Relaxed structures: Fm-3m Al(110) on R3m RbIO3(11-20)

8 cells of Al(110) on 3 of RbIO3(11-20), with [001] along [0001]; the film is strained by −2.6% and −2.8% in the plane and +2.9% along its normal. The learned potential PET-MAD placed the film on the substrate, for up to three pairs of terminations. DFT then relaxed up to 6 Å on each side of the interface, with the rest of the substrate held and the rest of the film rigid, and the same atoms of each slab alone.

The interface (Al72I18O54Rb18), relaxed in r2SCAN+rVV10:
162
Lattice="4.4816 6.3239 0 -8.9235 6.3239 0 0 0 44.8" pbc="T T F"
O -2.193 1.741 6.566
O -6.648 8.065 6.566
O -2.18 8.065 6.566
I -6.596 6.596 7.626
I -2.128 6.596 7.626
I 2.341 6.596 7.626
O -4.798 6.238 7.691
O -0.33 6.238 7.691
O 4.139 6.238 7.691
Rb -4.433 3.224 7.775
Rb 0.035 3.224 7.775
Rb -4.42 9.547 7.775
O -6.828 7.408 9.246
O -2.36 7.408 9.246
O 2.109 7.408 9.246
O -2.305 4.351 9.416
O 2.164 4.351 9.416
O -2.291 10.675 9.416
O -0.349 2.99 10.848
I -2.171 3.216 10.849
O -4.804 9.314 10.848
O -0.336 9.314 10.848
I -6.627 9.54 10.849
I -2.158 9.54 10.849
Rb -4.486 6.262 10.86
Rb -0.017 6.262 10.86
Rb -4.472 12.586 10.86
O -2.319 4.411 12.233
O 2.15 4.411 12.233
O -2.305 10.735 12.233
O -6.78 7.573 12.632
O -2.312 7.573 12.632
O 2.156 7.573 12.632
Rb -4.461 3.163 14.011
Rb 0.007 3.163 14.011
O -4.831 6.191 14.011
O -0.363 6.191 14.011
O 4.106 6.191 14.011
I -6.634 6.403 14.011
I -2.165 6.403 14.011
I 2.303 6.403 14.011
Rb -4.448 9.487 14.011
O -6.78 7.573 15.391
O -2.312 7.573 15.391
O 2.156 7.573 15.391
O -2.319 4.411 15.789
O 2.15 4.411 15.789
O -2.305 10.735 15.789
Rb 0.001 0.001 17.169
O -0.369 3.029 17.169
I -2.172 3.241 17.169
I 2.297 3.241 17.169
Rb -4.454 6.325 17.169
Rb 0.014 6.325 17.169
O -4.825 9.353 17.169
O -0.356 9.353 17.169
I -2.159 9.565 17.169
O -2.319 4.411 18.548
O 2.15 4.411 18.548
O -2.305 10.735 18.548
O -6.78 7.573 18.947
O -2.312 7.573 18.947
O 2.156 7.573 18.947
Rb 0.122 3.236 20.271
O -4.836 6.175 20.349
O -0.321 6.278 20.268
I -2.137 6.4 20.333
Rb -0.079 9.469 20.267
I -6.635 6.438 20.358
I 2.293 6.49 20.414
Rb -4.495 9.574 20.41
O 4.115 6.338 20.469
O -2.324 7.578 21.703
O -6.726 7.677 21.68
O 2.078 7.769 21.702
O -1.54 4.465 22.099
O 2.16 4.676 22.26
O -6.175 4.421 22.663
Rb -0.03 0.975 23.349
Rb -0.035 6.418 23.286
Rb -4.607 6.769 23.334
I -2.67 3.695 23.37
I 2.42 3.97 24.08
I -2.153 9.717 24.172
O -4.081 10.747 24.432
O 0.438 3.804 24.568
O -2.613 5.209 24.637
O -0.156 8.835 24.642
O -0.523 0.423 26.148
Al -4.274 11.399 26.092
Al 0.233 3.847 26.352
Al -2.186 5.363 26.388
Al 0.179 8.617 26.375
O -7.046 5.48 26.488
Al 2.265 7.007 26.704
Al -6.344 8.714 26.717
Al -4.207 7.122 26.868
Al -1.918 10.175 26.902
Al 0.176 1.463 27.644
Al -1.998 3.105 27.884
Al 0.086 6.107 27.881
Al -6.524 6.299 28.037
Al -1.967 7.782 28.032
Al -4.199 4.641 28.075
Al 2.397 4.656 28.08
Al -4.219 9.5 28.145
Al 0.18 3.841 29.44
Al 2.457 7.079 29.44
Al -2.009 5.454 29.492
Al -4.24 7.064 29.546
Al -6.508 8.635 29.491
Al 0.253 8.589 29.45
Al -4.253 11.878 29.501
Al -1.983 10.222 29.579
Al 0.185 1.538 30.939
Al -2.035 3.092 30.919
Al -4.247 4.672 30.948
Al 2.433 4.694 30.926
Al 0.214 6.244 30.908
Al -6.485 6.277 30.942
Al -2.008 7.828 30.939
Al -4.261 9.441 30.948
Al 0.199 3.894 32.4
Al -2.032 5.474 32.4
Al -4.263 7.056 32.4
Al 2.44 7.056 32.4
Al -6.494 8.636 32.4
Al 0.209 8.637 32.4
Al -2.022 10.217 32.4
Al -4.253 11.798 32.4
Al 0.196 1.52 33.865
Al -2.035 3.101 33.865
Al -4.266 4.682 33.865
Al 2.437 4.682 33.865
Al -6.496 6.263 33.865
Al 0.206 6.263 33.865
Al -2.025 7.844 33.865
Al -4.256 9.425 33.865
Al 0.205 3.892 35.286
Al -2.025 5.473 35.286
Al -4.256 7.053 35.286
Al 2.446 7.053 35.286
Al -6.487 8.634 35.286
Al 0.215 8.634 35.286
Al -2.015 10.215 35.286
Al -4.246 11.796 35.286
Al 0.202 1.518 36.764
Al -2.029 3.099 36.764
Al -4.26 4.68 36.764
Al 2.443 4.68 36.764
Al -6.491 6.261 36.764
Al 0.212 6.261 36.764
Al -2.019 7.842 36.764
Al -4.25 9.423 36.764
Al 0.209 3.889 38.158
Al -2.022 5.47 38.158
Al -4.252 7.051 38.158
Al 2.45 7.051 38.158
Al -6.483 8.632 38.158
Al 0.219 8.632 38.158
Al -2.012 10.213 38.158
Al -4.243 11.794 38.158

The strained slab of Fm-3m Al(110) alone (Al72), relaxed in r2SCAN+rVV10:
72
Lattice="4.4816 6.3239 0 -8.9235 6.3239 0 0 0 25.6" pbc="T T F"
Al 0.19 3.877 7.164
Al -2.041 5.458 7.164
Al -4.272 7.039 7.164
Al 2.431 7.039 7.164
Al -6.503 8.62 7.164
Al 0.2 8.62 7.164
Al -2.031 10.201 7.164
Al -4.262 11.782 7.164
Al 0.185 1.505 8.484
Al -2.046 3.086 8.484
Al -4.277 4.667 8.484
Al 2.426 4.667 8.484
Al -6.508 6.248 8.484
Al 0.195 6.248 8.484
Al -2.036 7.829 8.484
Al -4.267 9.41 8.484
Al 0.189 3.877 9.938
Al -2.042 5.458 9.938
Al -4.272 7.039 9.938
Al 2.43 7.039 9.938
Al -6.503 8.62 9.938
Al 0.199 8.62 9.938
Al -2.032 10.201 9.938
Al -4.263 11.782 9.938
Al 0.184 1.506 11.348
Al -2.047 3.087 11.348
Al -4.278 4.668 11.348
Al 2.424 4.668 11.348
Al -6.509 6.249 11.348
Al 0.194 6.249 11.348
Al -2.037 7.83 11.348
Al -4.268 9.411 11.348
Al 0.188 3.878 12.797
Al -2.043 5.459 12.797
Al -4.274 7.04 12.797
Al 2.428 7.04 12.797
Al -6.505 8.621 12.797
Al 0.197 8.621 12.797
Al -2.033 10.202 12.797
Al -4.264 11.783 12.797
Al 0.185 1.504 14.263
Al -2.046 3.085 14.263
Al -4.277 4.666 14.263
Al 2.426 4.666 14.263
Al -6.508 6.247 14.263
Al 0.195 6.247 14.263
Al -2.036 7.828 14.263
Al -4.267 9.409 14.263
Al 0.194 3.876 15.684
Al -2.037 5.457 15.684
Al -4.268 7.038 15.684
Al 2.435 7.038 15.684
Al -6.498 8.619 15.684
Al 0.204 8.619 15.684
Al -2.027 10.2 15.684
Al -4.258 11.781 15.684
Al 0.191 1.503 17.162
Al -2.04 3.084 17.162
Al -4.271 4.665 17.162
Al 2.431 4.665 17.162
Al -6.502 6.246 17.162
Al 0.201 6.246 17.162
Al -2.03 7.827 17.162
Al -4.261 9.408 17.162
Al 0.198 3.874 18.556
Al -2.033 5.455 18.556
Al -4.264 7.036 18.556
Al 2.439 7.036 18.556
Al -6.495 8.617 18.556
Al 0.208 8.617 18.556
Al -2.023 10.198 18.556
Al -4.254 11.779 18.556
